Relaxed structures from a DFT study of interstitial H near the interface of Si2N2O on Si(001)

They can include metastable forms and reference structures, such as a clean host or a free molecule. Learned potentials proposed many of the starting structures, and made any amorphous part.

A periodic cell (H9N50O25Si161, net moment 1 μB), relaxed in r2SCAN:
245
Lattice="11.5491 0 0 0 11.5491 0 -0.0578 0.2343 28.0609" pbc="T T T"
O 7.354 7.476 0.104
N 11.322 0.239 0.166
N 3.497 3.339 0.354
Si 9.487 3.917 0.707
Si 6.535 11.489 0.668
Si 1.378 0.337 0.888
Si 5.097 3.703 0.92
Si 5.892 7.631 0.869
Si 1.363 7.766 0.896
Si 9.697 0.103 0.981
Si 10.476 7.81 0.984
Si 2.07 4.027 1.136
Si 1.895 9.808 2.03
Si 5.81 1.812 2.101
Si 9.618 5.873 2.072
Si 5.961 9.648 2.095
Si 9.521 2.068 2.242
Si 5.582 5.711 2.187
Si 9.755 9.676 2.245
Si 1.668 2.089 2.407
Si 1.918 5.984 2.36
Si 7.643 5.815 3.443
Si 3.895 9.759 3.371
Si 3.803 1.919 3.48
Si 7.621 1.991 3.585
Si 11.469 5.777 3.592
Si 7.785 9.62 3.565
Si 0.091 9.749 3.609
Si 11.355 2.045 3.735
Si 3.822 5.93 3.687
Si 3.826 0.046 4.878
Si 3.83 3.882 4.864
Si 7.669 3.938 4.892
Si 7.68 7.705 4.908
Si 11.53 7.767 4.911
Si 3.864 7.899 4.91
Si 7.696 11.583 4.905
Si 11.509 0.077 5.005
Si 11.473 3.949 5.043
Si 5.755 0.061 6.25
Si 5.74 3.938 6.245
Si 1.923 0.072 6.289
Si 1.925 3.895 6.266
Si 9.539 3.936 6.333
Si 9.601 7.75 6.293
Si 1.921 7.786 6.267
Si 5.766 7.803 6.295
Si 9.576 11.596 6.329
Si 1.92 1.997 7.647
Si 5.759 2.01 7.604
Si 1.937 5.827 7.606
Si 5.733 5.842 7.632
Si 9.579 1.995 7.662
Si 9.584 5.84 7.685
Si 1.896 9.699 7.65
Si 5.76 9.725 7.659
Si 9.574 9.676 7.68
Si 3.845 2.022 8.989
Si 7.655 2.005 9.009
Si 11.528 2 8.992
Si 0.009 5.8 8.977
Si 3.82 5.817 9.009
Si 7.647 5.833 9.023
Si 3.827 9.714 9.015
Si 11.527 9.69 9.015
Si 7.656 9.721 9.05
Si 0.003 7.721 10.317
Si 3.824 7.754 10.328
Si -0.019 0.093 10.359
Si 3.836 0.126 10.362
Si 7.658 0.118 10.404
Si -0.006 3.898 10.393
Si 3.817 3.904 10.412
Si 7.66 3.901 10.409
Si 7.642 7.763 10.355
Si 9.613 7.726 11.631
Si 9.613 0.104 11.724
Si 1.911 0.163 11.719
Si 5.719 7.723 11.705
Si 1.916 7.757 11.689
Si 5.726 0.125 11.771
Si 1.893 3.897 11.811
Si 5.733 3.88 11.789
Si 9.611 3.891 11.759
Si 1.905 9.74 12.95
Si 9.625 9.653 12.943
Si 5.695 9.673 12.985
Si 5.747 5.813 13.113
Si 1.921 5.87 13.111
Si 9.575 5.857 13.054
Si 9.656 1.98 13.174
Si 1.889 1.995 13.258
Si 5.72 2.009 13.253
Si 7.668 9.538 14.202
Si 3.771 9.695 14.336
Si -0.001 9.822 14.276
Si 11.492 5.988 14.386
Si 7.735 1.936 14.525
Si 3.85 5.799 14.506
Si 7.679 5.774 14.468
Si 3.788 1.985 14.705
Si 11.516 2.038 14.688
Si 7.66 11.364 15.589
Si 7.601 7.745 15.733
Si 3.776 7.8 15.718
Si -0.021 7.993 15.664
Si 0 4.188 15.847
Si 7.823 3.886 15.902
Si 3.797 11.44 15.906
Si 11.437 11.491 15.936
Si 3.805 4.003 16.084
Si 9.56 8.216 16.91
Si 5.846 10.69 16.89
Si 1.853 7.862 17.079
Si 5.65 8.174 17.059
Si 5.896 3.67 17.22
Si 9.366 11.116 17.163
Si 9.739 4.417 17.324
Si 1.796 4.641 17.326
Si 1.826 11.101 17.251
O 9.286 1.007 17.994
N 1.682 6.3 18.032
N 1.905 9.442 17.975
N 9.104 9.588 18.052
N 6.083 2.194 18.255
H 10.084 3.345 18.282
O 5.316 7.266 18.429
O 1.492 3.503 18.491
Si 9.77 6.58 18.47
N 1.928 0.652 18.6
N 6.311 4.693 18.617
Si 6.154 0.495 18.717
N 8.26 7.153 19.095
Si 1.726 2.198 19.413
Si 5.502 5.973 19.417
Si 8.85 1.458 19.478
Si 6.644 3.263 19.497
Si 8.303 8.849 19.479
N 4.857 11.209 19.596
Si 3.315 0.335 19.705
Si 1.11 6.553 19.687
N 11.017 7.045 19.657
Si 1.651 9.452 19.677
N 7.496 0.479 19.868
H 7.914 6.674 19.922
O 6.819 9.386 19.929
N 3.372 2.043 19.957
N 8.244 3.017 19.958
N 4.107 5.125 19.984
O 0.073 9.656 20.019
N 2.102 7.91 20.339
O 10.122 1.162 20.437
N 2.519 10.619 20.602
Si 4.119 3.4 20.657
Si 10.846 8.408 20.729
Si 5.514 10.013 20.742
O 5.712 3.115 20.837
N 1.333 5.311 20.793
O 6.265 6.468 20.828
N 0.807 2.476 20.929
N 9.226 8.792 20.947
Si 2.999 5.458 21.227
N 4.732 8.59 21.424
Si 7.487 0.342 21.585
Si 10.843 2.06 21.585
Si 8.433 3.269 21.674
O 10.046 3.491 21.773
Si 1.335 3.885 21.782
Si 3.084 8.14 21.794
N 3.054 3.868 21.868
N 6.021 11.139 21.983
H 7.696 4.446 22.113
Si 5.908 7.447 22.105
O -0.02 8.228 22.198
Si 2.415 10.771 22.276
N 8.704 10.983 22.334
N 8.032 1.777 22.482
N 3.08 6.58 22.495
Si 8.677 9.301 22.485
N 7.165 8.475 22.747
O 3.605 11.732 22.703
O 1.062 11.412 22.831
N 2.599 9.253 22.992
Si 5.122 0.328 23.211
N 10.745 1.415 23.207
Si 9.127 0.72 23.406
N 5.159 2.04 23.376
H 6.04 2.535 23.417
N 0.763 4.192 23.428
N 5.38 6.382 23.462
H 1.442 6.388 23.567
H 6.785 8.801 23.637
Si 11.097 8.112 23.761
Si 0.803 1.073 23.884
O 7.945 6.057 23.869
N 10.523 6.534 23.942
N 9.721 9.147 23.921
N 2.198 2.106 23.962
Si 3.773 5.973 23.996
Si 3.866 2.608 24.3
N 3.469 4.316 24.434
Si 11.342 5.144 24.403
Si 6.524 5.965 24.611
Si 1.868 3.657 24.666
Si 2.213 9.395 24.654
Si 9.212 5.951 24.826
N 5.39 11.361 24.809
N 0.858 8.302 24.891
H 1.878 10.764 24.913
N 8.505 11.579 24.903
N 9.893 4.375 25.007
H 5.222 10.411 25.114
O 6.53 4.463 25.219
Si 9.185 10.047 25.286
O 0.551 0.698 25.445
N 3.215 6.812 25.395
Si 1.512 7.003 25.848
O 6.428 7.107 25.777
O 3.458 9.316 25.761
N 0.672 5.549 25.876
N 4.122 2.083 25.969
Si 5.407 0.974 26.068
N 6.85 1.958 26.143
O 8.053 9.198 26.105
O 8.912 6.695 26.242
N 9.786 1.751 26.316
N 1.616 3.239 26.336
O 10.384 10.501 26.297
Si 8.249 0.993 26.367
Si 9.763 3.449 26.429
Si 10.964 0.485 26.542
Si 6.867 3.626 26.594
Si 7.691 7.708 26.604
Si 3.551 7.952 26.657
Si 2.933 2.438 27.143
N 8.366 3.895 27.347
Si 0.79 4.433 27.254
N 1.991 7.667 27.385
O 5.44 11.654 27.455
O 5.78 4.244 27.58
H 10.012 8.19 27.635
N 10.782 3.992 27.691
O 4.717 8.024 27.737
O 2.403 1.016 27.784
N 8.135 0.295 28.001

A periodic cell (H9N50O25Si161, net moment 1 μB), relaxed in r2SCAN:
245
Lattice="11.5491 0 0 0 11.5491 0 -0.0578 0.2343 28.0609" pbc="T T T"
O 7.321 7.493 0.099
N 11.331 0.22 0.181
N 3.515 3.281 0.387
Si 9.471 3.935 0.747
Si 6.527 11.489 0.685
Si 1.388 0.28 0.921
Si 5.111 3.687 0.948
Si 5.864 7.642 0.885
Si 1.337 7.72 0.913
Si 9.694 0.094 1
Si 10.463 7.798 0.997
Si 2.112 3.978 1.209
Si 1.89 9.761 2.046
Si 5.826 1.803 2.121
Si 9.611 5.877 2.099
Si 5.946 9.652 2.106
Si 9.534 2.066 2.248
Si 5.58 5.708 2.19
Si 9.745 9.667 2.257
Si 1.679 2.034 2.439
Si 1.918 5.96 2.386
Si 3.891 9.746 3.383
Si 3.82 1.911 3.5
Si 7.632 5.82 3.451
Si 7.637 1.988 3.596
Si 11.465 5.768 3.609
Si 7.776 9.618 3.572
Si 0.083 9.726 3.622
Si 11.357 2.026 3.749
Si 3.828 5.926 3.704
Si 3.832 3.877 4.88
Si 7.669 3.939 4.899
Si 7.676 7.706 4.922
Si 11.529 7.754 4.934
Si 3.869 7.895 4.928
Si 3.83 11.583 4.893
Si 7.701 11.578 4.915
Si 11.51 0.06 5.017
Si 11.475 3.936 5.053
Si 1.926 0.068 6.299
Si 5.76 0.057 6.26
Si 1.926 3.893 6.277
Si 5.745 3.934 6.255
Si 9.54 3.932 6.339
Si 9.599 7.747 6.305
Si 1.925 7.782 6.279
Si 5.769 7.801 6.311
Si 9.579 11.588 6.34
Si 5.761 2.005 7.609
Si 1.938 5.826 7.615
Si 5.739 5.839 7.639
Si 1.922 1.994 7.653
Si 9.583 1.991 7.665
Si 9.587 5.837 7.69
Si 1.903 9.697 7.656
Si 5.764 9.722 7.667
Si 9.577 9.671 7.686
Si -0.018 2.001 8.997
Si 3.849 2.022 8.993
Si 7.659 2.004 9.013
Si 0.011 5.802 8.983
Si 3.824 5.816 9.015
Si 7.652 5.829 9.028
Si -0.016 9.691 9.019
Si 3.833 9.715 9.021
Si 7.661 9.718 9.055
Si 0.009 7.724 10.322
Si 3.831 7.754 10.331
Si -0.012 0.093 10.362
Si 3.841 0.126 10.365
Si 7.665 0.116 10.406
Si -0.001 3.901 10.397
Si 3.821 3.903 10.417
Si 7.666 3.9 10.414
Si 7.649 7.761 10.357
Si 9.618 7.73 11.633
Si 9.619 0.107 11.721
Si 1.918 0.168 11.719
Si 5.726 7.723 11.704
Si 1.923 7.761 11.69
Si 5.734 0.13 11.766
Si 1.898 3.9 11.811
Si 5.739 3.88 11.788
Si 9.618 3.893 11.759
Si 1.912 9.746 12.947
Si 9.63 9.658 12.94
Si 5.704 9.677 12.977
Si 5.755 5.815 13.11
Si 1.929 5.874 13.108
Si 9.583 5.861 13.052
Si 5.728 2.01 13.249
Si 9.666 1.982 13.171
Si 1.896 2 13.257
Si 7.675 9.546 14.199
Si 3.783 9.702 14.328
Si 0.006 9.828 14.271
Si 11.502 5.995 14.383
Si 7.743 1.941 14.521
Si 3.859 5.807 14.504
Si 7.687 5.779 14.464
Si -0.025 2.041 14.688
Si 3.798 1.99 14.703
Si 7.671 11.373 15.586
Si 3.79 7.812 15.711
Si 7.609 7.752 15.723
Si -0.014 8.002 15.66
Si 0.009 4.19 15.837
Si 7.837 3.89 15.893
Si 3.808 11.446 15.899
Si 11.446 11.493 15.934
Si 3.82 4.009 16.075
Si 9.564 8.226 16.902
Si 5.857 10.694 16.879
Si 5.664 8.188 17.046
Si 1.866 7.877 17.064
Si 5.911 3.677 17.205
Si 1.838 11.096 17.236
Si 9.375 11.118 17.158
Si 9.75 4.42 17.312
Si 1.813 4.649 17.296
O 9.299 1.004 18.005
N 1.706 6.312 18.011
N 1.909 9.449 17.992
N 9.107 9.594 18.059
N 6.094 2.199 18.254
H 10.09 3.36 18.286
Si 9.774 6.583 18.45
O 5.341 7.282 18.428
O 1.506 3.507 18.472
N 1.945 0.648 18.593
N 6.337 4.699 18.614
Si 6.158 0.497 18.704
N 8.274 7.157 19.108
Si 1.745 2.193 19.367
Si 5.544 5.992 19.404
Si 8.851 1.45 19.48
Si 6.665 3.266 19.485
Si 8.304 8.856 19.477
Si 1.131 6.567 19.646
N 11.034 7.046 19.639
N 4.858 11.209 19.589
Si 3.323 0.343 19.703
Si 1.665 9.466 19.693
N 7.491 0.483 19.874
H 7.955 6.679 19.945
N 3.381 2.057 19.952
N 8.261 3.016 19.959
N 4.153 5.146 19.991
O 6.819 9.386 19.96
O 0.095 9.659 20.079
N 2.114 7.915 20.345
O 10.114 1.151 20.457
Si 4.151 3.413 20.638
N 2.527 10.647 20.63
N 1.386 5.302 20.724
Si 10.849 8.388 20.724
Si 5.502 10.022 20.745
O 5.736 3.116 20.833
O 6.286 6.496 20.828
N 0.805 2.461 20.901
N 9.236 8.802 20.948
Si 3.036 5.487 21.214
N 4.716 8.601 21.455
Si 7.466 0.359 21.589
Si 10.839 2.063 21.58
Si 8.436 3.278 21.669
Si 1.396 3.861 21.662
O 10.056 3.504 21.779
Si 3.058 8.147 21.818
N 3.091 3.885 21.861
N 5.988 11.168 21.983
H 7.714 4.466 22.101
Si 5.92 7.473 22.095
O -0.042 8.115 22.197
Si 2.391 10.806 22.303
N 8.684 11 22.345
N 8.015 1.796 22.489
N 3.015 6.578 22.527
Si 8.682 9.317 22.476
O 3.561 0.203 22.817
N 7.172 8.491 22.753
O 1.062 11.497 22.86
N 2.539 9.271 22.998
H 1.289 5.453 23.12
Si 5.11 0.358 23.225
N 10.72 1.467 23.226
N 0.873 4.51 23.302
Si 9.104 0.74 23.416
N 5.089 2.073 23.372
H 5.949 2.604 23.416
N 5.382 6.397 23.442
H 6.796 8.814 23.645
Si 11.07 8.069 23.756
Si 0.765 1.148 23.915
O 7.928 6.055 23.86
N 9.739 9.15 23.907
N 2.051 2.304 23.971
Si 3.797 6.005 23.99
N 10.488 6.502 24.003
Si 3.777 2.633 24.291
Si 11.238 5.085 24.413
N 3.481 4.365 24.479
Si 6.506 5.981 24.612
Si 2.133 9.349 24.659
N 0.862 8.143 24.843
N 5.439 11.379 24.804
Si 1.874 3.851 24.857
Si 9.156 5.927 24.853
N 8.517 11.583 24.915
N 9.85 4.318 25.007
H 1.6 10.64 24.955
H 5.327 10.417 25.095
O 6.533 4.488 25.235
Si 9.207 10.052 25.283
N 3.237 6.826 25.393
O 0.56 0.738 25.469
N 0.842 5.351 25.727
Si 1.548 6.928 25.85
O 6.414 7.144 25.754
O 3.371 9.337 25.776
N 4.075 2.046 25.94
Si 5.406 0.986 26.064
N 6.85 1.97 26.137
O 8.087 9.183 26.094
N 9.789 1.739 26.348
O 8.866 6.649 26.27
O 10.422 10.492 26.275
Si 8.242 0.989 26.387
N 1.636 3.172 26.438
Si 9.744 3.424 26.473
Si 10.978 0.478 26.567
Si 6.857 3.631 26.608
Si 7.674 7.715 26.614
Si 3.522 7.973 26.669
Si 2.955 2.362 27.199
N 8.355 3.893 27.365
Si 0.814 4.356 27.35
N 1.963 7.592 27.384
O 5.44 11.678 27.455
O 5.756 4.232 27.58
H 10 8.172 27.643
N 10.763 4.052 27.683
O 4.691 8.056 27.737
O 2.436 0.933 27.821
N 8.131 0.287 28.005

A periodic cell (H9N50O25Si161, charge -1), relaxed in r2SCAN:
245
Lattice="11.5491 0 0 0 11.5491 0 -0.0578 0.2343 28.0609" pbc="T T T"
N 11.313 0.25 0.168
O 7.393 7.54 0.174
N 3.49 3.355 0.357
Si 9.479 3.928 0.699
Si 6.523 11.507 0.658
Si 1.371 0.362 0.882
Si 5.089 3.716 0.917
Si 5.898 7.661 0.887
Si 1.351 7.794 0.931
Si 9.686 0.117 0.978
Si 10.47 7.83 1.017
Si 2.061 4.048 1.125
Si 1.887 9.838 2.045
Si 5.801 1.826 2.102
Si 9.615 5.879 2.078
Si 5.95 9.675 2.106
Si 9.511 2.081 2.242
Si 5.583 5.725 2.185
Si 9.745 9.7 2.261
Si 1.661 2.112 2.403
Si 1.914 5.994 2.37
Si 7.638 5.821 3.448
Si 3.887 9.775 3.383
Si 3.794 1.929 3.48
Si 7.613 2 3.587
Si 11.466 5.783 3.6
Si 7.774 9.637 3.575
Si 0.083 9.768 3.622
Si 11.349 2.055 3.734
Si 3.822 5.938 3.689
Si 7.69 0.047 4.915
Si 3.818 0.061 4.887
Si 3.826 3.889 4.867
Si 7.664 3.944 4.898
Si 7.674 7.714 4.91
Si 11.525 7.776 4.915
Si 3.859 7.906 4.914
Si 11.503 0.093 5.016
Si 11.467 3.953 5.049
Si 1.918 0.081 6.299
Si 5.748 0.07 6.258
Si 9.57 0.055 6.339
Si 1.921 3.898 6.271
Si 5.735 3.94 6.25
Si 9.534 3.938 6.339
Si 1.917 7.79 6.271
Si 5.761 7.808 6.299
Si 9.596 7.755 6.297
Si 5.755 2.014 7.614
Si 1.933 5.83 7.612
Si 5.727 5.844 7.636
Si 1.917 2.002 7.657
Si 9.574 2 7.672
Si 9.579 5.843 7.689
Si 1.893 9.703 7.655
Si 5.756 9.729 7.664
Si 9.57 9.68 7.685
Si 3.842 2.021 9.001
Si 7.65 2.005 9.02
Si 11.524 1.999 9.001
Si 0.004 5.798 8.982
Si 3.817 5.815 9.016
Si 7.642 5.831 9.027
Si 3.824 9.714 9.022
Si 11.524 9.689 9.021
Si 7.651 9.721 9.056
Si 0 7.719 10.321
Si 3.821 7.751 10.334
Si -0.021 0.089 10.367
Si 3.834 0.121 10.373
Si 7.656 0.115 10.413
Si -0.01 3.896 10.402
Si 3.814 3.902 10.422
Si 7.656 3.9 10.417
Si 7.636 7.76 10.357
Si 9.606 7.719 11.632
Si 1.909 0.154 11.729
Si 1.913 7.749 11.694
Si 5.716 7.716 11.713
Si 9.611 11.646 11.732
Si 5.726 0.117 11.783
Si 1.889 3.89 11.82
Si 5.73 3.873 11.8
Si 9.607 3.885 11.767
Si 9.616 9.64 12.947
Si 1.903 9.729 12.957
Si 5.696 9.662 12.998
Si 5.743 5.806 13.123
Si 1.919 5.863 13.118
Si 9.571 5.853 13.057
Si 9.656 1.972 13.183
Si 1.888 1.986 13.268
Si 5.719 2 13.265
Si 7.669 9.52 14.222
Si 3.77 9.68 14.344
Si -0.009 9.801 14.275
Si 11.488 5.982 14.388
Si 7.735 1.923 14.536
Si 3.846 5.783 14.516
Si 7.679 5.763 14.472
Si 3.787 1.972 14.719
Si 11.515 2.034 14.699
Si 7.649 11.349 15.605
Si 3.771 7.785 15.725
Si -0.02 7.98 15.675
Si 7.607 7.723 15.754
Si 7.835 3.877 15.905
Si 0.015 4.191 15.855
Si 3.785 11.421 15.915
Si 11.42 11.47 15.926
Si 3.809 3.989 16.099
Si 9.569 8.182 16.939
Si 5.833 10.657 16.9
Si 1.854 7.84 17.1
Si 5.645 8.133 17.075
Si 5.909 3.653 17.218
Si 1.796 11.071 17.244
Si 9.358 11.089 17.175
Si 9.751 4.405 17.331
Si 1.811 4.647 17.35
O 9.296 0.978 18.007
N 1.701 6.298 18.048
N 1.899 9.423 17.976
N 9.096 9.562 18.058
N 6.102 2.161 18.224
H 10.081 3.306 18.261
O 5.311 7.214 18.426
O 1.438 3.477 18.453
Si 9.811 6.551 18.514
N 1.857 0.614 18.581
N 6.332 4.668 18.613
Si 6.141 0.47 18.721
N 8.282 7.125 19.104
Si 1.681 2.177 19.383
Si 5.45 5.907 19.426
Si 8.841 1.434 19.487
Si 6.635 3.226 19.487
Si 8.297 8.82 19.494
N 4.837 11.185 19.596
Si 3.284 0.312 19.668
N 11.065 6.981 19.697
Si 1.64 9.446 19.687
N 3.347 2.012 19.842
Si 1.203 6.522 19.755
N 7.487 0.452 19.866
N 4.041 5.035 19.879
H 7.878 6.635 19.899
O 6.807 9.359 19.933
N 8.235 2.993 19.958
O 0.052 9.63 19.992
N 2.108 7.934 20.36
O 10.099 1.144 20.461
Si 4.082 3.349 20.58
N 2.484 10.638 20.598
Si 10.863 8.372 20.725
O 5.676 3.025 20.791
N 1.49 5.317 20.841
O 6.218 6.465 20.831
Si 5.493 9.984 20.751
N 0.766 2.488 20.889
N 9.241 8.769 20.947
N 4.699 8.581 21.449
Si 3.299 5.364 21.471
Si 7.482 0.32 21.587
Si 10.832 2.072 21.582
Si 8.411 3.255 21.673
Si 1.368 3.902 21.73
O 10.017 3.494 21.786
N 3.038 3.671 21.854
Si 3.034 8.111 21.852
N 6.015 11.123 21.983
H 7.653 4.424 22.11
H 4.669 5.197 22.09
Si 5.891 7.461 22.122
O -0.008 8.236 22.2
Si 2.416 10.802 22.27
N 8.712 10.973 22.333
N 8.02 1.76 22.481
Si 8.692 9.29 22.479
N 2.919 6.62 22.639
O 3.607 0.227 22.668
N 7.173 8.491 22.722
O 1.069 11.438 22.851
N 2.599 9.301 23.005
Si 5.12 0.332 23.203
N 10.741 1.43 23.212
Si 9.13 0.717 23.398
N 5.196 2.033 23.407
H 6.062 2.549 23.37
N 0.796 4.241 23.419
N 5.371 6.609 23.612
H 6.783 8.833 23.601
Si 11.111 8.092 23.754
Si 0.808 1.104 23.89
O 7.932 6.124 23.929
N 10.533 6.515 23.926
N 9.733 9.132 23.925
N 2.204 2.116 23.989
Si 3.772 6.036 24.027
Si 3.878 2.644 24.26
N 3.49 4.345 24.421
Si 11.32 5.109 24.395
Si 1.89 3.686 24.645
Si 6.511 6.034 24.68
Si 2.196 9.392 24.656
Si 9.223 5.978 24.846
N 5.365 11.356 24.806
N 0.883 8.245 24.864
N 8.509 11.571 24.902
N 9.866 4.375 25.008
H 1.795 10.729 24.98
H 5.173 10.414 25.119
O 6.514 4.494 25.215
Si 9.199 10.042 25.283
O 0.546 0.735 25.455
N 3.203 6.771 25.495
O 3.454 9.304 25.757
N 0.636 5.57 25.876
Si 1.503 7.006 25.898
O 6.464 7.069 25.937
Si 5.396 0.994 26.044
N 4.124 2.113 25.957
N 6.851 1.968 26.131
O 8.08 9.199 26.129
N 9.774 1.755 26.323
N 1.625 3.276 26.326
O 8.976 6.72 26.28
O 10.4 10.506 26.293
Si 8.24 0.993 26.355
Si 9.749 3.451 26.43
Si 10.96 0.496 26.54
Si 6.856 3.639 26.576
Si 7.747 7.719 26.673
Si 3.539 7.963 26.688
Si 2.934 2.462 27.123
Si 0.779 4.448 27.239
N 8.354 3.907 27.346
N 1.965 7.712 27.421
O 5.433 11.68 27.445
O 5.778 4.242 27.582
N 10.775 3.99 27.69
H 10.022 8.229 27.666
O 2.394 1.043 27.78
O 4.706 8.063 27.773
N 8.126 0.302 28

A periodic cell (H9N50O25Si161, charge -1), relaxed in r2SCAN:
245
Lattice="11.5491 0 0 0 11.5491 0 -0.0578 0.2343 28.0609" pbc="T T T"
O 7.362 7.463 0.111
N 11.333 0.217 0.176
N 3.521 3.345 0.378
Si 9.511 3.879 0.735
Si 6.549 11.476 0.677
Si 1.387 0.353 0.89
Si 5.12 3.7 0.932
Si 5.899 7.624 0.864
Si 1.401 7.791 0.907
Si 9.709 0.087 0.987
Si 10.506 7.801 0.983
Si 2.092 4.027 1.159
Si 1.915 9.828 2.043
Si 5.83 1.806 2.111
Si 9.65 5.862 2.071
Si 5.973 9.639 2.1
Si 5.604 5.71 2.193
Si 9.774 9.663 2.249
Si 9.536 2.045 2.268
Si 1.687 2.093 2.423
Si 1.948 5.996 2.365
Si 7.67 5.817 3.441
Si 3.913 9.763 3.382
Si 3.823 1.916 3.489
Si 7.634 1.984 3.601
Si 11.497 5.785 3.595
Si 7.801 9.615 3.568
Si 0.108 9.755 3.616
Si 3.845 5.935 3.695
Si 11.375 2.044 3.75
Si 3.847 0.049 4.89
Si 3.849 3.886 4.868
Si 7.689 3.942 4.894
Si 7.701 7.704 4.913
Si 0.004 7.773 4.916
Si 3.885 7.903 4.918
Si 7.712 11.577 4.915
Si 11.527 0.079 5.017
Si 11.495 3.957 5.046
Si 5.76 3.948 6.246
Si 1.943 0.077 6.297
Si 5.774 0.065 6.261
Si 9.594 0.053 6.336
Si 1.945 3.903 6.269
Si 9.56 3.947 6.333
Si 1.942 7.793 6.273
Si 5.788 7.811 6.3
Si 9.623 7.758 6.296
Si 1.94 2.006 7.649
Si 5.779 2.021 7.604
Si 1.957 5.835 7.612
Si 5.751 5.851 7.636
Si 9.599 2.007 7.662
Si 9.605 5.85 7.689
Si 1.917 9.706 7.658
Si 5.78 9.731 7.667
Si 9.595 9.684 7.686
Si -0.002 2.013 8.993
Si 3.866 2.037 8.989
Si 7.675 2.025 9.006
Si 0.029 5.812 8.982
Si 3.84 5.83 9.015
Si 7.666 5.848 9.024
Si -0.001 9.701 9.021
Si 3.847 9.725 9.022
Si 7.676 9.734 9.054
Si 0.022 7.733 10.323
Si 3.842 7.766 10.335
Si 0.002 0.107 10.36
Si 3.857 0.142 10.361
Si 7.68 0.139 10.397
Si 0.013 3.911 10.397
Si 3.836 3.917 10.416
Si 7.678 3.919 10.409
Si 7.661 7.778 10.356
Si 9.629 7.743 11.634
Si 9.63 0.128 11.717
Si 1.935 0.183 11.718
Si 5.74 7.743 11.708
Si 1.934 7.774 11.696
Si 5.751 0.152 11.763
Si 1.913 3.914 11.815
Si 5.753 3.899 11.791
Si 9.628 3.91 11.758
Si 9.636 9.678 12.934
Si 1.925 9.763 12.949
Si 5.721 9.702 12.974
Si 5.766 5.833 13.115
Si 1.939 5.887 13.117
Si 9.591 5.874 13.057
Si 9.674 2 13.172
Si 1.912 2.013 13.262
Si 5.743 2.028 13.254
Si 7.686 9.56 14.203
Si 3.803 9.735 14.324
Si 0.008 9.869 14.259
Si 11.507 6.013 14.389
Si 7.756 1.95 14.528
Si 3.872 5.825 14.51
Si 7.696 5.783 14.471
Si 3.815 2.011 14.709
Si -0.017 2.069 14.684
Si -0.01 8.041 15.634
Si 7.671 11.378 15.599
Si 3.813 7.844 15.698
Si 7.618 7.761 15.725
Si 7.849 3.896 15.909
Si 0.029 4.212 15.852
Si 3.81 11.466 15.909
Si 11.439 11.529 15.931
Si 3.844 4.028 16.088
Si 9.578 8.239 16.894
Si 5.854 10.685 16.892
Si 1.878 7.943 17.023
Si 5.676 8.165 17.069
Si 5.929 3.66 17.238
Si 9.372 11.131 17.179
Si 1.823 11.164 17.249
Si 9.766 4.426 17.327
Si 1.839 4.681 17.316
N 1.742 6.383 17.928
O 9.28 1.008 18.025
N 1.886 9.504 17.957
N 9.116 9.593 18.049
N 6.076 2.17 18.253
H 10.07 3.356 18.3
O 1.533 3.525 18.449
Si 9.822 6.597 18.441
O 5.366 7.228 18.42
N 1.914 0.701 18.592
N 6.361 4.663 18.633
Si 6.149 0.475 18.728
N 8.302 7.144 19.065
Si 5.569 5.951 19.444
Si 8.833 1.424 19.522
Si 1.694 2.257 19.457
Si 6.608 3.22 19.527
Si 8.315 8.834 19.477
Si 1.207 6.672 19.579
N 11.084 7.101 19.58
N 4.841 11.201 19.591
Si 3.304 0.375 19.696
Si 1.643 9.531 19.673
N 7.483 0.428 19.881
H 7.971 6.654 19.892
O 6.819 9.359 19.909
N 3.346 2.055 19.982
N 8.2 2.963 20.009
N 4.226 5.108 20.058
O 0.067 9.698 20.052
N 2.137 8.006 20.293
O 10.087 1.107 20.487
N 1.53 5.403 20.544
N 2.502 10.69 20.602
Si 4.072 3.388 20.743
Si 10.872 8.402 20.715
Si 5.5 9.978 20.722
O 6.357 6.484 20.829
N 0.711 2.572 20.887
O 5.675 3.034 20.857
N 9.239 8.747 20.944
Si 3.049 5.444 21.23
N 4.74 8.553 21.408
Si 7.471 0.262 21.602
Si 10.815 2.051 21.606
H 11.228 4.777 21.628
Si 8.299 3.163 21.744
Si 1.017 4.188 21.68
Si 3.083 8.12 21.78
O 9.872 3.345 21.931
N 2.924 3.883 21.857
N 6.005 11.065 21.989
Si 5.927 7.432 22.105
H 7.536 4.324 22.184
O -0.014 8.157 22.183
Si 2.423 10.788 22.274
N 8.712 10.927 22.34
N 7.937 1.67 22.543
N 3.052 6.58 22.501
Si 8.699 9.251 22.489
O 3.615 11.719 22.747
N 7.176 8.456 22.757
O 1.08 11.409 22.866
N 2.6 9.257 22.953
Si 5.141 0.286 23.223
N 10.744 1.365 23.232
Si 9.123 0.667 23.414
N 5.186 1.996 23.383
H 6.071 2.482 23.433
N 5.382 6.372 23.461
N 0.875 4.368 23.561
H 6.768 8.848 23.607
Si 11.118 8.053 23.752
Si 0.813 1.079 23.902
O 7.951 6.039 23.87
N 9.753 9.107 23.92
N 2.216 2.094 23.99
Si 3.765 5.948 23.972
N 10.537 6.496 23.998
Si 3.895 2.577 24.289
N 3.567 4.282 24.429
Si 11.347 5.128 24.543
Si 1.946 3.663 24.641
Si 6.525 5.948 24.609
Si 2.234 9.346 24.614
Si 9.207 5.915 24.841
N 0.909 8.222 24.839
N 5.419 11.332 24.827
N 8.519 11.524 24.919
H 1.854 10.686 24.963
N 9.886 4.341 25.066
H 5.217 10.39 25.137
O 6.574 4.452 25.241
Si 9.219 10.002 25.288
N 3.189 6.729 25.427
O 0.584 0.704 25.474
O 3.534 9.244 25.667
O 6.421 7.094 25.777
Si 1.501 7.008 25.916
N 4.143 2.069 25.979
Si 5.42 0.957 26.075
N 0.554 5.646 26.053
O 8.092 9.158 26.12
N 6.871 1.933 26.154
N 9.793 1.706 26.328
N 1.673 3.32 26.336
O 8.889 6.639 26.268
O 10.425 10.464 26.295
Si 8.26 0.95 26.367
Si 10.984 0.454 26.546
Si 9.776 3.399 26.471
Si 6.892 3.602 26.609
Si 7.691 7.677 26.607
Si 3.585 7.921 26.624
Si 2.956 2.468 27.138
Si 0.793 4.439 27.295
N 8.382 3.844 27.395
N 2.028 7.74 27.396
O 5.45 11.641 27.47
O 5.803 4.226 27.592
H 10.037 8.171 27.635
N 10.811 3.897 27.74
O 4.736 8.014 27.725
O 2.398 1.053 27.787
N 8.147 0.268 28.015
